Relaxed surfaces of Cs2TlBiS3 (P-1)

Miller indices refer to the conventional cell with roughly a = 9.9 Å, b = 12.6 Å, c = 16.2 Å, alpha = 96.6°, beta = 91.2°, gamma = 91.6°. A slab's termination, or an adsorbate's site, needn't be the most stable one. Unless it was free, the lattice is the bulk crystal's, which may come from another functional.

A (1-22) slab (40 Bi, 80 Cs, 120 S and 40 Tl atoms), relaxed in r2SCAN+rVV10 with the first 100 atoms held:
280
Lattice="19.4988 0 0 -6.4535 22.7225 0 0 0 41.4971" pbc="T T F"
S 5.026 9.979 17.095
Bi 0.964 14.979 17.055
Cs 1.596 18.673 17.112
S 17.1 2.447 17.238
Cs 13.034 11.294 17.236
Cs 5.805 16.565 17.246
S 7.928 19.485 17.164
Cs -5.178 19.495 17.263
Bi 10.072 20.843 17.256
Cs 0.522 5.61 17.42
Tl 5.345 7.122 17.366
Bi 2.63 9.106 17.363
Tl 10.107 17.573 17.507
S -4.248 15.911 17.606
S 7.284 3.824 17.669
S -0.612 9.094 18.002
Cs 5.211 0.153 18.095
S 13.795 4.109 18.093
Tl -2.396 11.317 18.101
Cs 8.177 9.64 18.304
S 3.105 14.586 18.299
Tl 14.727 1.3 18.47
Tl 3.519 22.218 18.504
S 15.14 8.931 18.675
Cs 10.069 13.878 18.67
Cs -0.011 0.643 18.879
Tl 1.142 12.201 18.873
S 4.45 19.409 18.881
S -0.641 14.424 18.972
S 10.961 19.693 19.305
S 2.994 7.606 19.369
Tl 8.138 5.945 19.468
Bi -3.884 14.411 19.611
Tl 12.9 16.396 19.608
Cs -1.775 17.908 19.554
Bi 8.173 2.675 19.718
Cs 3.924 4.023 19.711
Cs 12.441 6.953 19.728
Cs 5.211 12.223 19.738
S 1.145 21.07 19.736
S 10.317 4.032 19.811
Cs 16.649 4.845 19.862
Bi -2.218 8.539 19.92
S 13.219 13.538 19.879
S 10.984 10.418 20.095
S -3.746 21.073 20.097
S 7.187 15.021 20.256
Cs 7.42 20.814 20.409
S 0.474 3.741 20.542
Bi 8.401 17.249 20.541
S -2.006 10.847 20.955
Bi 3.113 20.061 20.956
Cs 4.093 16.496 21.088
S 4.327 22.29 21.242
S 6.982 4.17 21.402
S -4.24 16.238 21.4
S 4.747 1.049 21.618
Bi 0.686 6.049 21.578
Cs 1.318 9.743 21.635
S 7.65 10.555 21.686
Cs 12.756 2.365 21.759
Cs 5.526 7.635 21.769
Cs 14.042 10.565 21.786
Bi 9.794 11.913 21.779
S 10.368 16.24 21.761
Bi 2.352 0.177 21.886
Cs 13.289 19.403 21.943
Tl -1.387 20.914 21.889
Tl 9.829 8.643 22.03
S 14.973 6.981 22.128
S 0.553 17.617 22.192
S 18.608 0.164 22.525
Tl 16.825 2.387 22.624
Cs -1.521 13.945 22.618
S 7.063 17.901 22.616
Cs 7.898 0.71 22.827
S 2.827 5.656 22.822
Tl 3.24 13.288 23.027
Tl 7.995 15.092 22.993
S 14.861 0.001 23.198
Cs 9.79 4.948 23.193
Tl 0.864 3.271 23.396
S 4.172 10.479 23.404
Cs 12.756 14.435 23.402
S -0.92 5.494 23.495
S 10.682 10.764 23.828
S -3.738 21.399 23.892
Tl 1.406 19.737 23.99
Bi 15.336 5.481 24.134
Tl 12.622 7.466 24.131
Cs -2.054 8.978 24.077
Bi 1.441 16.468 24.241
Cs -2.807 17.815 24.234
Cs 4.933 3.293 24.261
S 0.867 12.14 24.259
S 3.585 17.825 24.334
Cs 5.709 20.745 24.251
S 12.941 4.608 24.402
Cs 9.917 18.638 24.385
Bi 10.549 22.331 24.442
Cs 2.661 7.167 7.782
Tl 5.976 4.23 8.518
S 3.597 10.478 8.727
S 7.644 21.433 8.76
S 3.1 3.855 9.116
Tl 10.385 17.253 9.251
Cs 5.834 18.141 9.38
S 5.379 6.801 9.841
Cs -1.89 8.982 9.771
S 11.424 14.561 9.801
Tl 14.943 1.104 10.144
Tl 1.19 11.363 10.06
Cs -0.026 2.523 10.367
Cs 5.489 13.143 10.412
S 10.961 22.386 10.586
Bi 9.072 20.655 10.656
S 1.292 8.326 10.806
S 8.051 16.158 10.763
Cs 4.463 0.685 10.887
Bi 3.627 9.302 10.925
Cs 4.608 21.775 10.919
S 17.803 5.643 11.012
Bi 4.054 5.04 11.124
S 14.553 10.124 11.084
S 3.54 15.948 11.103
Bi 15.601 12.406 11.192
Cs 14.321 16.146 11.175
S 6.107 3.594 11.413
S 1.158 22.057 11.464
Cs 8.402 6.026 11.812
Cs 11.438 11.672 11.822
Bi 10.145 15.232 11.859
S 11.328 17.49 12.096
S 2.951 11.435 12.327
S 7.712 21.919 12.418
S -1.86 11.613 12.472
S 14.443 5.604 12.671
Bi 2.793 17.804 12.745
S 5.141 18.853 12.714
Tl 16.591 3.75 12.762
Bi 16.509 7.001 12.757
Cs 0.901 14.31 12.784
Cs 13.159 20.307 12.754
Bi 7.934 1.438 12.852
Cs 12.662 2.668 12.869
S 2.29 2.28 13.008
Tl 5.662 16.02 13.015
S 7.721 12.537 13.089
Cs 0.999 5.698 13.196
S 14.286 13.199 13.209
S -0.443 17.851 13.381
Tl -1.977 20.293 13.476
Cs 8.429 18.575 13.709
Tl 15.312 10.407 13.81
S 10.099 0.624 13.925
Cs 5.587 9.476 13.909
Tl 10.513 8.392 13.972
S -4.163 17.984 14.036
Cs 16.843 0.161 14.124
Tl 1.563 21.093 14.127
Cs 0.383 9.706 14.215
S 11.005 5.522 14.295
S 6.257 0.665 14.607
S 17.46 5.867 14.814
Cs 5.165 4.053 14.924
Tl 8.445 14.799 14.857
S 3.127 16.423 14.85
Bi 2.827 0.751 14.982
S 7.816 7.354 15.022
Cs 12.738 15.942 15.114
Tl 0.024 2.6 15.163
Bi 8.728 11.523 15.162
Cs 4.24 13.025 15.235
S 10.788 12.978 15.194
Cs -2.544 13.781 15.341
Bi -2.044 17.488 15.313
Cs 5.579 21.072 15.327
S -5.957 22.501 15.399
S 3.012 7.314 15.528
S 11.252 19.349 15.568
S 13.949 1.216 15.764
Cs 14.08 7.031 15.879
Bi 15.146 3.473 16.016
S 0.768 12.665 16.015
Bi 9.653 6.222 16.322
S -1.72 19.784 16.35
Cs 10.845 2.705 16.591
S 11.004 8.395 16.725
S 2.533 2.527 16.806
S 7.39 12.949 16.807
S 10.577 1.639 24.69
S 15.433 12.061 24.691
S 6.963 6.193 24.772
Cs 7.122 11.883 24.906
S 13.233 17.526 25.147
Bi 8.314 8.366 25.175
S 17.199 1.923 25.482
Bi 2.821 11.115 25.481
Cs 3.887 7.557 25.618
S 4.017 13.372 25.733
S 0.262 17.962 25.929
S 14.955 7.274 25.969
S -2.028 14.809 26.098
Cs 1.012 0.806 26.156
Cs 5.934 16.238 26.17
Bi 13.558 19.822 26.184
S 7.179 1.61 26.304
Cs 13.727 1.563 26.262
Bi 9.238 3.065 26.335
Tl -1.556 11.988 26.334
Cs -1.225 21.368 26.383
S 10.151 7.234 26.475
Bi 15.14 13.836 26.515
Cs 12.801 10.535 26.573
S 8.386 20.888 26.647
Tl 3.068 22.512 26.64
S 0.507 8.721 26.684
S 11.709 13.923 26.89
S 6.961 9.065 27.202
Cs 17.584 4.882 27.283
Cs 1.123 14.427 27.373
Tl 9.95 16.217 27.37
Tl 7.454 6.196 27.525
S -3.822 19.326 27.462
Cs 12.38 5.112 27.588
S 7.868 13.964 27.572
Tl 2.655 4.18 27.687
Cs 3.084 18.735 27.788
Tl 13.49 17.017 28.021
S 11.956 19.459 28.116
S 3.68 1.389 28.289
Cs 16.968 8.89 28.301
S 10.246 2.051 28.408
S 15.677 12.308 28.489
Tl 5.851 21.29 28.482
Cs 5.305 11.92 28.629
Bi 10.033 13.15 28.645
Cs 17.066 0.278 28.713
Bi 1.457 7.586 28.74
Tl 1.375 10.838 28.736
Cs -1.645 17.003 28.743
S 3.524 8.984 28.826
S 6.373 18.457 28.783
Bi 8.72 19.506 28.752
S 0.328 2.975 29.025
S 3.801 15.392 29.079
S 15.016 3.153 29.171
S 0.186 19.82 29.402
Bi 1.369 22.079 29.638
Cs 6.529 2.916 29.675
Cs 9.565 8.562 29.685
S 10.356 15.254 30.033
S 11.859 10.994 30.085
Bi 2.366 2.181 30.305
Cs -2.808 21.164 30.322
S 3.413 4.464 30.414
Bi 13.912 9.548 30.373
S 7.973 21.362 30.394
S 0.164 8.945 30.485
Bi 14.339 5.286 30.572
Cs 13.504 13.903 30.61
Cs 6.905 15.535 30.578
S 16.674 6.261 30.691
S 3.462 21.153 30.734
Bi 2.441 16.655 30.841
S 0.552 14.924 30.912
Cs 12.478 1.445 31.086
Cs -1.506 12.065 31.13
Tl 16.777 3.225 31.437
Tl 3.024 13.484 31.353
S 6.543 0.026 31.696
Cs 0.357 5.605 31.726
S 12.587 7.787 31.656
Cs 5.679 19.169 32.117
Tl 1.128 20.057 32.246
S 14.867 10.732 32.382
S 3.869 15.877 32.737
S 14.37 4.11 32.771
Tl 11.991 10.357 32.979
Cs 15.305 7.421 33.715
